Relaxed structures: P63/mmc Cr2AlC(0001) on Fddd TiSi2(010)

3 cells of Cr2AlC(0001) on 1 of TiSi2(010), with [01-10] along [100]; the film is strained by +0.4% and −2.3% in the plane and +0.4% along its normal. The learned potential PET-MAD placed the film on the substrate, for up to three pairs of terminations. DFT then relaxed up to 6 Å on each side of the interface, with the rest of the substrate held and the rest of the film rigid, and the same atoms of each slab alone.

The interface (6 Al, 6 C, 12 Cr, 12 Si and 6 Ti atoms), relaxed in r2SCAN+rVV10:
42
Lattice="4.7772 0 0 2.3886 4.2541 0 0 0 38.4" pbc="T T F"
Si 3.573 2.115 7.371
Ti 2.394 4.252 7.904
Si 5.971 2.13 8.646
Si 2.391 0 9.05
Ti 3.581 2.128 9.978
Si 4.777 0.001 10.661
Si 5.968 2.126 11.218
Ti 2.389 0.001 11.951
Si 3.583 2.127 12.676
Si 0 0 13.297
Ti 1.197 2.126 14.053
Si 4.781 4.253 14.75
Si 3.589 2.128 15.324
Ti 0.006 0.001 16.039
Si 1.2 2.123 16.773
Si 4.811 4.24 17.502
Ti 3.579 2.125 18.1
Si 0.102 0.051 18.582
Cr 2.342 0.039 20.241
Cr 4.721 1.435 20.436
Cr 2.379 2.885 20.429
C 1.578 1.436 21.407
C 3.959 2.891 21.445
C 3.929 0.035 21.463
Cr 0.789 0.039 22.528
Cr 3.152 1.44 22.532
Cr 5.548 2.869 22.513
Al 2.389 0.034 24.612
Al 4.777 1.455 24.616
Al 2.387 2.873 24.614
Cr 0.778 0.034 26.699
Cr 3.166 1.452 26.699
Cr 5.555 2.87 26.699
C 3.954 0.035 27.789
C 1.566 1.453 27.789
C 3.954 2.871 27.789
Cr 2.356 0.034 28.857
Cr 4.745 1.452 28.857
Cr 2.356 2.87 28.857
Al 0.765 0.038 31.039
Al 3.154 1.456 31.039
Al 5.542 2.874 31.039

The slab of Fddd TiSi2(010) alone (12 Si and 6 Ti atoms), relaxed in r2SCAN+rVV10:
18
Lattice="4.7772 0 0 2.3886 4.2541 0 0 0 25.6" pbc="T T F"
Si 3.573 2.115 7.157
Ti 2.394 4.252 7.69
Si 5.971 2.13 8.432
Si 2.391 0 8.836
Ti 3.581 2.128 9.764
Si 4.777 0.001 10.447
Si 5.968 2.126 11.004
Ti 2.389 0.001 11.737
Si 3.583 2.127 12.462
Si 0 0 13.083
Ti 5.97 2.131 13.874
Si 2.398 0.013 14.533
Si 3.594 2.148 15.131
Ti 4.773 0.005 15.822
Si 5.933 2.133 16.694
Si 2.481 0.043 17.218
Ti 3.554 2.249 17.855
Si 0.324 0.355 18.454

The strained slab of P63/mmc Cr2AlC(0001) alone (6 Al, 6 C and 12 Cr atoms), relaxed in r2SCAN+rVV10:
24
Lattice="4.7772 0 0 2.3886 4.2541 0 0 0 24" pbc="T T F"
Cr 2.384 0.03 6.708
Cr 4.773 1.448 6.708
Cr 2.384 2.866 6.708
C 3.984 0.027 7.727
C 1.595 1.445 7.727
C 3.984 2.863 7.727
Cr 0.802 0.023 8.827
Cr 3.19 1.441 8.827
Cr 5.579 2.859 8.827
Al 2.414 0.027 10.914
Al 4.803 1.445 10.914
Al 2.414 2.863 10.914
Cr 0.803 0.026 13.001
Cr 3.192 1.444 13.001
Cr 5.581 2.862 13.001
C 3.98 0.027 14.091
C 1.591 1.446 14.091
C 3.98 2.864 14.091
Cr 2.382 0.027 15.159
Cr 4.771 1.445 15.159
Cr 2.382 2.863 15.159
Al 0.791 0.03 17.341
Al 3.179 1.448 17.341
Al 5.568 2.866 17.341
